Relaxed structures from a DFT study of the reaction O-Zr(NMe2)3* + H2O → O-Zr(NMe2)2(OH)* + HNMe2 (co-reactant's ligand exchange; following O-H* + Zr(NMe2)4 → O-Zr(NMe2)3* + HNMe2; the grafted Zr is bonded to one O and one OH of the surface) on amorphous InGaZnO4 with 6.9 OH per nm²

They can include metastable forms and reference structures, such as a clean host or a free molecule. Learned potentials proposed many of the starting structures, and made any amorphous part.

A slab (C6Ga12H33In12N3O56Zn12Zr), relaxed in r2SCAN+rVV10 with the first 49 atoms held:
135
Lattice="10.829 0 0 0.3179 10.7511 0 0 0 30" pbc="T T F"
H 6.159 1.301 6.038
H 9.985 6.903 6
O 6.706 1.677 6.732
H 1.831 8.44 6.737
O 10.09 6.826 6.95
O 8.868 9.608 7.05
H 6.772 5.285 7.134
O 2.513 8.651 7.381
H 3.297 10.146 7.561
Zn 3.717 7.121 7.902
Zn 6.086 3.032 8.03
O 6.423 4.947 7.963
O 2.601 5.678 8.016
In 7.698 0.346 8.124
Zn 0.766 6.134 8.088
Ga 9.493 8.29 8.071
O 3.888 10.652 8.162
O 5.386 7.717 8.442
O 4.489 2.702 9.114
O 0.259 7.92 9.051
O 1.716 3.176 9.243
Zn 1.709 9.127 9.236
Ga 4.83 9.322 9.173
O 7.258 2.042 9.269
In 2.622 1.39 9.402
H 9.552 5.044 9.396
O 10.501 5.272 9.447
O 6.345 10.305 9.376
O 8.415 7.617 9.45
In 3.377 4.463 9.578
In 6.727 6.307 9.645
O 9.246 10.389 9.787
O 0.994 0.127 9.881
O 3.435 8.629 10.243
In 5.629 1.426 10.6
O 8.09 4.944 10.619
O 4.987 5.459 10.582
Ga 10.218 0.599 10.681
O 9.913 2.411 10.734
Zn 8.079 2.971 10.749
In 10.23 7.105 10.838
In 7.68 9.351 10.783
In 0.573 3.853 10.89
O 3.678 0.929 11.12
O 2.184 5.177 11.183
Zn 4.381 7.154 11.381
O 6.287 7.765 11.385
O 6.467 2.804 11.964
Zn 2.419 8.977 11.968
O 0.566 8.509 11.875
O 6.583 0.074 11.967
O 1.543 2.366 12.127
O 10.387 5.532 12.207
Zn 5.649 4.564 12.314
Ga 8.667 4.972 12.441
O 9.966 0.345 12.521
O 8.772 8.319 12.454
Ga 2.901 1.186 12.864
O 3.314 7.308 12.904
Ga 7.121 7.544 13.06
Ga 10.291 9.34 13.09
O 8.899 3.308 13.223
O 7.167 5.719 13.22
In 2.301 5.419 13.278
O 3.081 10.094 13.326
In 10.755 2.181 13.458
In 6.572 1.283 13.58
O 4.262 4.605 13.729
O 4.474 1.648 13.834
Zn 4.132 8.598 14.144
O 6.046 8.457 14.226
O 1.63 1.312 14.453
O 0.96 4.043 14.534
Ga 4.722 3.202 14.8
O 1.267 6.562 14.755
O 10.857 9.613 14.821
O 7.527 0.045 14.976
O 6.6 2.923 15.033
Ga 8.399 3.356 15.038
H 1.797 7.285 15.161
Zn 1.946 10.266 15.18
O 9.751 2.116 15.44
Ga 7.11 9.231 15.54
O 9.055 4.944 15.624
H 6.046 6.186 15.592
O 8.455 7.988 15.627
Zn 9.302 0.301 15.72
O 2.899 8.609 15.678
Ga 0.158 5.322 15.75
In 1.563 2.565 16.082
O 3.684 3.014 16.339
Zn 10.351 8.407 16.256
O 6.413 6.242 16.483
H 3.279 8.379 16.547
Ga 8.431 6.399 16.625
H 4.035 2.221 16.843
O 10.388 6.664 16.93
O 1.542 0.644 17.031
H 2.487 6.045 17.043
H 4.122 5.383 17.123
O 6.169 9.319 17.101
O 0.674 4.091 17.206
H 4.791 0.048 17.416
O 10.114 10.089 17.353
H 0.749 0.374 17.521
H 3.289 0.478 17.601
O 4.212 0.793 17.674
C 3.367 5.925 17.691
H 1.136 4.516 17.935
N 3.86 7.208 18.14
Zr 5.897 7.678 18.11
H 9.477 10.085 18.072
H 6.851 4.647 18.376
H 1.928 8.056 18.365
H 3.073 5.28 18.539
N 7.861 6.502 18.519
C 2.86 7.907 18.934
C 7.571 5.15 19.026
H 8.48 4.535 19.069
H 9.016 8.177 19.076
H 3.232 8.883 19.249
H 9.772 6.628 19.437
C 8.815 7.158 19.417
H 6.787 10.337 19.547
H 2.591 7.337 19.837
H 7.159 5.199 20.042
N 5.96 8.472 20.017
H 8.407 7.216 20.431
C 6.541 9.732 20.422
H 5.081 6.746 20.833
H 7.458 9.593 21.02
H 5.84 10.313 21.039
C 5.552 7.681 21.156
H 6.397 7.421 21.815
H 4.817 8.218 21.775

A slab (C6Ga12H33In12N3O56Zn12Zr), relaxed in r2SCAN+rVV10 with the first 49 atoms held:
135
Lattice="10.829 0 0 0.3179 10.7511 0 0 0 30" pbc="T T F"
H 6.159 1.301 6.038
H 9.985 6.903 6
O 6.706 1.677 6.732
H 1.831 8.44 6.737
O 10.09 6.826 6.95
O 8.868 9.608 7.05
H 6.772 5.285 7.134
O 2.513 8.651 7.381
H 3.297 10.146 7.561
Zn 3.717 7.121 7.902
Zn 6.086 3.032 8.03
O 6.423 4.947 7.963
O 2.601 5.678 8.016
In 7.698 0.346 8.124
Zn 0.766 6.134 8.088
Ga 9.493 8.29 8.071
O 3.888 10.652 8.162
O 5.386 7.717 8.442
O 4.489 2.702 9.114
O 0.259 7.92 9.051
O 1.716 3.176 9.243
Zn 1.709 9.127 9.236
Ga 4.83 9.322 9.173
O 7.258 2.042 9.269
In 2.622 1.39 9.402
H 9.552 5.044 9.396
O 10.501 5.272 9.447
O 6.345 10.305 9.376
O 8.415 7.617 9.45
In 3.377 4.463 9.578
In 6.727 6.307 9.645
O 9.246 10.389 9.787
O 0.994 0.127 9.881
O 3.435 8.629 10.243
In 5.629 1.426 10.6
O 8.09 4.944 10.619
O 4.987 5.459 10.582
Ga 10.218 0.599 10.681
O 9.913 2.411 10.734
Zn 8.079 2.971 10.749
In 10.23 7.105 10.838
In 7.68 9.351 10.783
In 0.573 3.853 10.89
O 3.678 0.929 11.12
O 2.184 5.177 11.183
Zn 4.381 7.154 11.381
O 6.287 7.765 11.385
O 6.467 2.804 11.964
Zn 2.419 8.977 11.968
O 0.577 8.498 11.875
O 6.599 0.084 11.97
O 1.535 2.376 12.123
O 10.403 5.527 12.201
Zn 5.673 4.566 12.286
Ga 8.68 4.974 12.437
O 8.792 8.316 12.405
O 9.968 0.338 12.517
Ga 2.884 1.205 12.859
O 3.317 7.313 12.926
Ga 7.156 7.569 13.087
Ga 10.294 9.329 13.081
O 8.916 3.311 13.21
O 7.18 5.725 13.225
In 2.247 5.439 13.253
O 3.041 10.126 13.308
In 10.75 2.165 13.454
In 6.529 1.213 13.626
O 4.314 4.693 13.754
O 4.444 1.681 13.852
O 6.018 8.534 14.134
Zn 4.13 8.701 14.115
O 1.645 1.347 14.456
O 0.998 4.086 14.533
O 1.162 6.642 14.671
Ga 4.749 3.225 14.789
O 10.812 9.633 14.817
O 6.614 2.896 14.998
Ga 8.412 3.349 15.022
H 4.24 5.807 15.045
H 6.522 5.628 15.112
H 1.611 7.418 15.055
O 7.688 10.745 15.13
Zn 1.877 10.315 15.219
O 8.425 7.876 15.339
O 9.73 2.075 15.421
O 9.152 4.884 15.63
Ga 7.033 9.091 15.604
Zn 9.186 0.288 15.736
Ga 0.191 5.372 15.748
H 3.352 6.959 15.75
O 2.889 8.683 15.687
O 3.993 6.235 15.913
In 1.522 2.579 16.097
O 6.582 5.708 16.078
Zn 10.263 8.41 16.213
O 3.618 3.191 16.269
Ga 8.413 6.391 16.508
H 3.268 8.617 16.603
H 3.7 3.963 16.853
O 10.331 6.688 16.918
O 1.395 0.691 17.007
O 6.133 8.609 17.063
O 0.981 4.292 17.177
O 9.99 10.041 17.338
H 0.607 0.439 17.51
Zr 5.429 6.788 17.561
H 5.901 3.588 17.736
H 0.522 4.349 18.02
H 2.357 6.294 18.095
H 1.626 7.909 18.1
H 9.366 9.96 18.063
N 7.687 6.599 18.323
N 3.741 7.871 18.301
H 7.866 4.495 18.47
C 2.431 7.291 18.533
H 7.806 8.673 18.619
H 3.016 9.856 18.564
C 5.412 3.756 18.7
H 4.772 9.659 18.688
H 4.57 3.05 18.771
N 4.969 5.132 18.842
C 3.817 9.189 18.921
C 8.098 5.389 19.048
C 8.173 7.756 19.083
H 9.269 7.765 19.141
H 9.18 5.407 19.243
H 6.12 3.463 19.493
H 2.202 7.201 19.607
H 7.577 5.313 20.008
H 3.712 9.121 20.015
H 7.785 7.719 20.109
C 4.392 5.29 20.163
H 3.492 4.667 20.296
H 4.113 6.328 20.347
H 5.101 4.984 20.951

A slab (C6Ga12H33In12N3O56Zn12Zr), relaxed in r2SCAN+rVV10 with the first 49 atoms held:
135
Lattice="10.829 0 0 0.3179 10.7511 0 0 0 30" pbc="T T F"
H 6.159 1.301 6.038
H 9.985 6.903 6
O 6.706 1.677 6.732
H 1.831 8.44 6.737
O 10.09 6.826 6.95
O 8.868 9.608 7.05
H 6.772 5.285 7.134
O 2.513 8.651 7.381
H 3.297 10.146 7.561
Zn 3.717 7.121 7.902
Zn 6.086 3.032 8.03
O 6.423 4.947 7.963
O 2.601 5.678 8.016
In 7.698 0.346 8.124
Zn 0.766 6.134 8.088
Ga 9.493 8.29 8.071
O 3.888 10.652 8.162
O 5.386 7.717 8.442
O 4.489 2.702 9.114
O 0.259 7.92 9.051
O 1.716 3.176 9.243
Zn 1.709 9.127 9.236
Ga 4.83 9.322 9.173
O 7.258 2.042 9.269
In 2.622 1.39 9.402
H 9.552 5.044 9.396
O 10.501 5.272 9.447
O 6.345 10.305 9.376
O 8.415 7.617 9.45
In 3.377 4.463 9.578
In 6.727 6.307 9.645
O 9.246 10.389 9.787
O 0.994 0.127 9.881
O 3.435 8.629 10.243
In 5.629 1.426 10.6
O 8.09 4.944 10.619
O 4.987 5.459 10.582
Ga 10.218 0.599 10.681
O 9.913 2.411 10.734
Zn 8.079 2.971 10.749
In 10.23 7.105 10.838
In 7.68 9.351 10.783
In 0.573 3.853 10.89
O 3.678 0.929 11.12
O 2.184 5.177 11.183
Zn 4.381 7.154 11.381
O 6.287 7.765 11.385
O 6.467 2.804 11.964
Zn 2.419 8.977 11.968
O 0.56 8.512 11.88
O 6.574 0.07 11.974
O 1.537 2.358 12.12
O 10.394 5.538 12.208
Zn 5.67 4.57 12.299
Ga 8.674 4.977 12.438
O 9.952 0.345 12.517
O 8.758 8.318 12.454
Ga 2.894 1.19 12.861
O 3.312 7.32 12.905
Ga 7.108 7.543 13.068
Ga 10.267 9.339 13.083
O 8.9 3.312 13.218
O 7.18 5.718 13.22
In 2.319 5.419 13.277
O 3.081 10.101 13.312
In 10.741 2.18 13.443
In 6.533 1.257 13.601
O 4.282 4.622 13.694
O 4.443 1.66 13.871
Zn 4.096 8.591 14.189
O 6.011 8.403 14.251
O 1.616 1.307 14.447
O 0.944 4.041 14.52
Ga 4.731 3.232 14.784
O 1.361 6.547 14.806
O 10.797 9.623 14.819
O 7.424 0.008 15.032
O 6.596 2.922 15.027
Ga 8.397 3.357 15.03
Zn 1.881 10.253 15.111
H 1.865 7.269 15.248
O 9.73 2.09 15.436
O 8.435 7.958 15.637
Ga 7.046 9.164 15.603
Zn 9.211 0.287 15.719
O 9.098 4.905 15.655
Ga 0.206 5.346 15.743
H 6.114 6.364 15.667
O 2.848 8.658 15.71
In 1.476 2.538 16.079
O 3.604 3.121 16.276
Zn 10.32 8.422 16.269
O 6.466 6.196 16.55
Ga 8.457 6.36 16.637
H 3.178 8.838 16.622
H 3.674 3.868 16.885
O 10.398 6.672 16.911
H 4.012 5.83 16.991
O 1.395 0.681 17.058
O 6.092 9.097 17.136
O 0.921 4.222 17.18
O 10.019 10.088 17.365
H 0.562 0.416 17.482
H 2.551 6.559 17.676
H 4.49 9.945 17.752
C 3.468 6.003 17.927
H 3.023 10.507 17.851
H 0.447 4.263 18.015
O 3.598 9.75 18.085
H 9.365 10.04 18.068
H 6.922 4.445 18.197
H 3.131 5.035 18.338
Zr 6.098 7.543 18.342
N 7.997 6.231 18.579
H 8.597 4.184 18.725
C 7.704 4.813 18.862
N 4.291 6.709 18.881
H 6.914 10.504 19.093
H 9.986 6.133 19.321
H 9.27 7.741 19.331
C 9.054 6.684 19.49
H 2.634 7.693 19.738
H 7.372 4.687 19.899
C 3.496 7.081 20.036
N 6.59 8.655 20.013
C 6.999 10.04 20.077
H 8.039 10.145 20.433
H 8.745 6.546 20.529
H 3.114 6.188 20.556
H 4.083 7.665 20.744
H 6.369 10.611 20.775
H 6.385 6.97 21.262
C 6.645 8.034 21.319
H 7.644 8.109 21.774
H 5.936 8.504 22.017

A slab (C6Ga12H33In12N3O56Zn12Zr), relaxed in r2SCAN+rVV10 with the first 49 atoms held:
135
Lattice="10.829 0 0 0.3179 10.7511 0 0 0 30" pbc="T T F"
H 6.159 1.301 6.038
H 9.985 6.903 6
O 6.706 1.677 6.732
H 1.832 8.44 6.737
O 10.09 6.826 6.95
O 8.868 9.608 7.05
H 6.772 5.285 7.134
O 2.513 8.651 7.381
H 3.297 10.146 7.561
Zn 3.717 7.121 7.902
Zn 6.086 3.032 8.03
O 6.423 4.947 7.963
O 2.601 5.678 8.016
In 7.698 0.346 8.124
Zn 0.766 6.134 8.088
Ga 9.493 8.29 8.071
O 3.888 10.652 8.162
O 5.386 7.717 8.442
O 4.489 2.702 9.114
O 0.259 7.92 9.051
O 1.716 3.176 9.243
Zn 1.709 9.127 9.236
Ga 4.83 9.322 9.173
O 7.258 2.042 9.269
In 2.622 1.39 9.402
H 9.552 5.044 9.396
O 10.501 5.272 9.447
O 8.415 7.617 9.45
O 6.345 10.305 9.376
In 3.377 4.463 9.578
In 6.727 6.307 9.645
O 9.246 10.39 9.787
O 0.994 0.127 9.881
O 3.435 8.628 10.243
In 5.629 1.426 10.6
O 8.09 4.944 10.619
O 4.987 5.459 10.582
Ga 10.218 0.599 10.681
O 9.913 2.411 10.734
Zn 8.079 2.971 10.749
In 10.23 7.105 10.838
In 7.68 9.351 10.783
In 0.573 3.853 10.89
O 3.678 0.929 11.12
O 2.184 5.177 11.183
Zn 4.381 7.154 11.381
O 6.286 7.765 11.385
O 6.467 2.804 11.964
Zn 2.419 8.978 11.968
O 0.566 8.509 11.875
O 6.584 0.074 11.966
O 1.543 2.366 12.125
O 10.387 5.532 12.206
Zn 5.648 4.563 12.315
Ga 8.667 4.972 12.441
O 9.967 0.344 12.522
O 8.772 8.318 12.454
Ga 2.901 1.186 12.865
O 3.315 7.307 12.905
Ga 7.122 7.543 13.058
Ga 10.292 9.34 13.091
O 8.899 3.308 13.223
O 7.168 5.718 13.22
In 2.302 5.418 13.279
O 3.081 10.093 13.327
In 10.755 2.181 13.457
In 6.571 1.284 13.58
O 4.262 4.605 13.728
O 4.474 1.647 13.835
Zn 4.132 8.595 14.146
O 6.045 8.457 14.221
O 1.631 1.312 14.452
O 0.957 4.043 14.533
Ga 4.722 3.203 14.802
O 1.274 6.559 14.761
O 10.856 9.612 14.823
O 7.527 0.045 14.974
O 6.599 2.924 15.033
Ga 8.4 3.356 15.038
H 1.799 7.286 15.165
Zn 1.945 10.266 15.179
O 9.752 2.116 15.439
Ga 7.107 9.231 15.536
O 9.055 4.945 15.624
H 6.049 6.194 15.584
O 8.453 7.991 15.632
Zn 9.3 0.302 15.722
O 2.9 8.609 15.679
Ga 0.158 5.323 15.753
In 1.561 2.565 16.081
O 3.683 3.014 16.339
Zn 10.346 8.41 16.261
O 6.412 6.246 16.477
H 3.278 8.38 16.549
Ga 8.427 6.398 16.627
H 4.032 2.219 16.843
O 10.385 6.665 16.931
O 1.536 0.644 17.03
H 2.518 6.031 17.044
O 6.148 9.321 17.084
O 0.677 4.092 17.206
H 4.142 5.357 17.205
H 4.784 0.047 17.411
O 10.109 10.092 17.357
H 0.743 0.375 17.519
H 3.283 0.479 17.601
O 4.206 0.792 17.672
C 3.371 5.921 17.729
H 1.138 4.515 17.937
Zr 5.895 7.685 18.108
H 9.469 10.087 18.073
N 3.861 7.211 18.164
H 6.83 4.651 18.365
H 1.932 8.073 18.357
N 7.855 6.498 18.52
H 3.039 5.304 18.583
C 2.857 7.925 18.938
C 7.548 5.147 19.023
H 8.451 4.524 19.075
H 9.03 8.156 19.085
H 3.232 8.902 19.246
H 9.765 6.596 19.442
C 8.815 7.139 19.422
H 6.845 10.361 19.457
H 2.574 7.366 19.844
H 7.127 5.198 20.035
N 5.984 8.529 19.993
H 8.405 7.198 20.435
C 6.597 9.788 20.353
H 5.091 6.843 20.877
H 7.516 9.647 20.945
H 5.916 10.403 20.958
C 5.578 7.782 21.163
H 6.427 7.534 21.82
H 4.858 8.35 21.771

A slab (C6Ga12H31In12N3O55Zn12Zr), relaxed in r2SCAN+rVV10 with the first 49 atoms held:
132
Lattice="10.829 0 0 0.3179 10.7511 0 0 0 30" pbc="T T F"
H 6.159 1.301 6.038
H 9.985 6.903 6
O 6.706 1.677 6.732
H 1.831 8.44 6.737
O 10.09 6.826 6.95
O 8.868 9.608 7.05
H 6.772 5.285 7.134
O 2.513 8.651 7.381
H 3.297 10.146 7.561
Zn 3.717 7.121 7.902
Zn 6.086 3.032 8.03
O 6.423 4.947 7.963
O 2.601 5.678 8.016
In 7.698 0.346 8.124
Zn 0.766 6.134 8.088
Ga 9.493 8.29 8.071
O 3.888 10.652 8.162
O 5.386 7.717 8.442
O 4.489 2.702 9.114
O 0.259 7.92 9.051
O 1.716 3.176 9.243
Zn 1.709 9.127 9.236
Ga 4.83 9.322 9.173
O 7.258 2.042 9.269
In 2.622 1.39 9.402
H 9.552 5.044 9.396
O 10.501 5.272 9.447
O 6.345 10.305 9.376
O 8.415 7.617 9.45
In 3.377 4.463 9.578
In 6.727 6.307 9.645
O 9.246 10.389 9.787
O 0.994 0.127 9.881
O 3.435 8.629 10.243
In 5.629 1.426 10.6
O 8.09 4.944 10.619
O 4.987 5.459 10.582
Ga 10.218 0.599 10.681
O 9.913 2.411 10.734
Zn 8.079 2.971 10.749
In 10.23 7.105 10.838
In 7.68 9.351 10.783
In 0.573 3.853 10.89
O 3.678 0.929 11.12
O 2.184 5.177 11.183
Zn 4.381 7.154 11.381
O 6.287 7.765 11.385
O 6.467 2.804 11.964
Zn 2.419 8.977 11.968
O 0.566 8.51 11.87
O 6.566 0.069 11.966
O 1.545 2.366 12.122
O 10.387 5.53 12.208
Zn 5.662 4.572 12.303
Ga 8.667 4.972 12.44
O 8.772 8.322 12.435
O 9.964 0.346 12.518
Ga 2.894 1.182 12.865
O 3.313 7.31 12.903
Ga 7.13 7.55 13.08
Ga 10.285 9.34 13.081
O 8.897 3.304 13.225
O 7.173 5.719 13.221
In 2.308 5.418 13.275
O 3.08 10.097 13.318
In 10.753 2.179 13.439
In 6.545 1.272 13.582
O 4.276 4.619 13.709
O 4.451 1.65 13.867
Zn 4.12 8.608 14.145
O 6.03 8.455 14.246
O 1.629 1.304 14.449
O 0.938 4.043 14.523
Ga 4.715 3.215 14.79
O 1.289 6.566 14.756
O 10.85 9.611 14.811
O 7.544 0.022 14.927
O 6.587 2.912 15.041
Ga 8.39 3.334 15.032
H 1.823 7.283 15.171
Zn 1.934 10.263 15.207
O 9.763 2.11 15.45
O 8.448 7.88 15.438
Ga 7.161 9.203 15.525
H 5.997 6.274 15.616
Zn 9.304 0.295 15.708
O 9.059 4.885 15.676
Ga 0.173 5.333 15.73
O 2.899 8.622 15.682
In 1.441 2.516 16.09
Zn 10.309 8.382 16.195
O 3.577 3.117 16.279
O 6.372 6.237 16.505
Ga 8.405 6.38 16.575
H 3.3 8.428 16.559
H 3.751 5.807 16.761
H 3.643 3.868 16.881
O 10.358 6.658 16.9
O 1.37 0.628 17.013
O 0.883 4.204 17.189
O 6.492 9.265 17.211
H 2.19 6.391 17.349
O 9.898 10.004 17.336
H 0.608 0.369 17.548
C 3.229 6.2 17.64
H 9.11 9.94 17.885
H 0.34 4.208 17.982
N 3.873 7.416 18.092
Zr 5.971 7.686 18.164
H 6.88 4.582 18.279
H 3.185 5.415 18.417
N 7.895 6.426 18.495
H 2.029 8.36 18.538
H 8.515 4.433 18.944
C 7.608 5.055 18.941
C 2.999 8.141 19.01
H 9.084 8.06 19.111
H 3.454 9.089 19.301
H 9.825 6.49 19.381
C 8.873 7.03 19.404
H 6.948 10.183 19.825
H 2.792 7.569 19.928
H 7.215 5.055 19.966
N 6.054 8.316 20.131
H 8.482 7.039 20.427
C 6.661 9.522 20.646
H 5.135 6.54 20.778
C 5.605 7.443 21.189
H 7.558 9.311 21.25
H 5.963 10.076 21.293
H 6.427 7.119 21.849
H 4.853 7.931 21.827

A slab (C6Ga12H31In12N3O55Zn12Zr), relaxed in r2SCAN+rVV10 with the first 49 atoms held:
132
Lattice="10.829 0 0 0.3179 10.7511 0 0 0 30" pbc="T T F"
H 6.159 1.301 6.038
H 9.985 6.903 6
O 6.706 1.677 6.732
H 1.831 8.44 6.737
O 10.09 6.826 6.95
O 8.868 9.608 7.05
H 6.772 5.285 7.134
O 2.513 8.651 7.381
H 3.297 10.146 7.561
Zn 3.717 7.121 7.902
Zn 6.086 3.032 8.03
O 6.423 4.947 7.963
O 2.601 5.678 8.016
In 7.698 0.346 8.124
Zn 0.766 6.134 8.088
Ga 9.493 8.29 8.071
O 3.888 10.652 8.162
O 5.386 7.717 8.442
O 4.489 2.702 9.114
O 0.259 7.92 9.051
O 1.716 3.176 9.243
Zn 1.709 9.127 9.236
Ga 4.83 9.322 9.173
O 7.258 2.042 9.269
In 2.622 1.39 9.402
H 9.552 5.044 9.396
O 10.501 5.272 9.447
O 6.345 10.305 9.376
O 8.415 7.617 9.45
In 3.377 4.463 9.578
In 6.727 6.307 9.645
O 9.246 10.389 9.787
O 0.994 0.127 9.881
O 3.435 8.629 10.243
In 5.629 1.426 10.6
O 8.09 4.944 10.619
O 4.987 5.459 10.582
Ga 10.218 0.599 10.681
O 9.913 2.411 10.734
Zn 8.079 2.971 10.749
In 10.23 7.105 10.838
In 7.68 9.351 10.783
In 0.573 3.853 10.89
O 3.678 0.929 11.12
O 2.184 5.177 11.183
Zn 4.381 7.154 11.381
O 6.287 7.765 11.385
O 6.467 2.804 11.964
Zn 2.419 8.977 11.968
O 0.563 8.505 11.881
O 6.586 0.075 11.977
O 1.531 2.363 12.12
O 10.399 5.545 12.213
Zn 5.679 4.567 12.283
Ga 8.679 4.982 12.436
O 9.959 0.34 12.521
O 8.767 8.32 12.458
Ga 2.882 1.192 12.861
O 3.298 7.319 12.896
Ga 7.115 7.548 13.061
Ga 10.286 9.337 13.09
O 8.91 3.319 13.207
O 7.189 5.723 13.23
In 2.32 5.422 13.281
O 3.052 10.11 13.313
In 10.742 2.176 13.455
In 6.509 1.226 13.624
O 4.296 4.642 13.678
O 4.43 1.669 13.876
Zn 4.097 8.615 14.14
O 6.005 8.447 14.183
O 1.623 1.324 14.448
O 0.946 4.048 14.53
Ga 4.739 3.25 14.765
O 10.788 9.605 14.84
O 1.411 6.536 14.865
O 6.595 2.917 15.007
Ga 8.394 3.347 15.012
O 7.65 10.747 15.131
Zn 1.873 10.288 15.193
H 1.913 7.247 15.314
O 9.694 2.057 15.415
H 6.121 5.983 15.531
Ga 6.932 9.134 15.638
Zn 9.161 0.265 15.728
O 9.112 4.879 15.66
O 8.355 7.969 15.718
O 2.94 8.719 15.732
Ga 0.211 5.343 15.762
In 1.525 2.547 16.088
O 3.618 3.233 16.264
Zn 10.262 8.421 16.295
O 6.456 5.963 16.436
H 3.479 8.885 16.516
Ga 8.417 6.326 16.616
H 3.648 4.053 16.774
O 10.358 6.661 16.916
O 1.425 0.669 17.017
O 5.784 8.903 17.031
O 0.96 4.237 17.202
O 10.011 10.094 17.379
H 0.618 0.427 17.496
H 0.444 4.244 18.013
Zr 5.799 7.295 18.131
H 9.373 10.061 18.096
H 1.934 6.822 18.246
H 7.086 4.376 18.302
N 7.864 6.331 18.519
N 3.994 6.389 18.556
H 2.968 8.228 18.556
H 2.99 4.527 18.663
H 4.753 4.443 18.832
C 2.804 7.178 18.816
C 7.706 4.949 18.994
H 8.678 4.442 19.076
C 3.87 5.045 19.073
H 8.886 8.083 19.09
H 6.807 10.053 19.134
H 9.763 6.593 19.429
C 8.766 7.05 19.421
H 2.539 7.154 19.885
N 5.947 8.323 19.941
H 7.245 4.926 19.991
C 6.598 9.602 20.108
H 3.75 5.03 20.17
H 8.361 7.067 20.437
H 7.544 9.526 20.672
H 5.957 10.305 20.663
H 5.057 6.811 21.095
C 5.579 7.763 21.222
H 4.909 8.437 21.779
H 6.453 7.584 21.872

A slab (C4Ga12H26In12N2O56Zn12Zr), relaxed in r2SCAN+rVV10 with the first 49 atoms held:
125
Lattice="10.829 0 0 0.3179 10.7511 0 0 0 30" pbc="T T F"
H 6.159 1.301 6.038
H 9.985 6.903 6
O 6.706 1.677 6.732
H 1.831 8.44 6.737
O 10.09 6.826 6.95
O 8.868 9.608 7.05
H 6.772 5.285 7.134
O 2.513 8.651 7.381
H 3.297 10.146 7.561
Zn 3.717 7.121 7.902
Zn 6.086 3.032 8.03
O 6.423 4.947 7.963
O 2.601 5.678 8.016
In 7.698 0.346 8.124
Zn 0.766 6.134 8.088
Ga 9.493 8.29 8.071
O 3.888 10.652 8.162
O 5.386 7.717 8.442
O 4.489 2.702 9.114
O 0.259 7.92 9.051
O 1.716 3.176 9.243
Zn 1.709 9.127 9.236
Ga 4.83 9.322 9.173
O 7.258 2.042 9.269
In 2.622 1.39 9.402
H 9.552 5.044 9.396
O 10.501 5.272 9.447
O 6.345 10.305 9.376
O 8.415 7.617 9.45
In 3.377 4.463 9.578
In 6.727 6.307 9.645
O 9.246 10.389 9.787
O 0.994 0.127 9.881
O 3.435 8.629 10.243
In 5.629 1.426 10.6
O 8.09 4.944 10.619
O 4.987 5.459 10.582
Ga 10.218 0.599 10.681
O 9.913 2.411 10.734
Zn 8.079 2.971 10.749
In 10.23 7.105 10.838
In 7.68 9.351 10.783
In 0.573 3.853 10.89
O 3.678 0.929 11.12
O 2.184 5.177 11.183
Zn 4.381 7.154 11.381
O 6.287 7.765 11.385
O 6.467 2.804 11.964
Zn 2.419 8.977 11.968
O 0.566 8.492 11.894
O 6.591 0.075 11.979
O 1.532 2.365 12.121
O 10.4 5.557 12.221
Zn 5.676 4.554 12.26
Ga 8.681 4.986 12.434
O 8.765 8.328 12.448
O 9.974 0.342 12.523
Ga 2.884 1.198 12.861
O 3.288 7.317 12.903
Ga 7.117 7.561 13.067
Ga 10.282 9.341 13.085
O 8.92 3.319 13.181
O 7.183 5.731 13.22
In 2.341 5.404 13.293
O 3.028 10.116 13.315
In 10.757 2.187 13.474
In 6.493 1.208 13.632
O 4.306 4.616 13.651
O 4.425 1.659 13.888
O 5.98 8.484 14.15
Zn 4.073 8.631 14.143
O 1.641 1.349 14.458
O 0.978 4.056 14.533
Ga 4.746 3.249 14.777
O 10.786 9.589 14.84
O 6.604 2.897 14.985
Ga 8.395 3.326 14.983
H 6.323 5.676 15.107
O 1.612 6.426 15.063
Zn 1.842 10.321 15.192
O 7.603 10.744 15.184
H 1.872 7.33 15.325
O 9.664 2.023 15.38
O 9.152 4.848 15.609
O 8.356 7.946 15.571
Ga 6.926 9.104 15.62
Zn 9.134 0.252 15.731
Ga 0.219 5.312 15.799
O 2.933 8.773 15.757
O 6.524 5.787 16.047
In 1.666 2.577 16.1
O 3.686 3.288 16.298
Zn 10.228 8.411 16.289
H 3.053 6.136 16.443
Ga 8.388 6.307 16.483
H 3.702 4.235 16.643
H 3.41 8.992 16.567
O 3.837 5.828 16.922
O 10.301 6.651 16.901
O 1.467 0.69 17.017
O 5.811 8.699 17.018
O 0.929 4.196 17.215
O 9.987 10.068 17.37
H 0.664 0.485 17.513
Zr 5.439 6.888 17.582
H 0.437 4.172 18.038
H 7.138 4.248 18.118
H 9.365 10.028 18.1
N 7.57 6.31 18.281
C 7.584 4.948 18.83
H 8.064 8.262 18.877
H 8.608 4.611 19.044
C 8.175 7.237 19.238
H 9.244 7.03 19.37
H 3.806 5.212 19.541
N 4.768 7.077 19.529
H 7.017 4.904 19.768
H 5.554 8.998 19.851
C 4.029 6.041 20.217
H 7.675 7.167 20.209
C 5.014 8.216 20.389
H 3.068 6.425 20.595
H 4.069 8.65 20.748
H 4.58 5.643 21.084
H 5.601 7.945 21.281
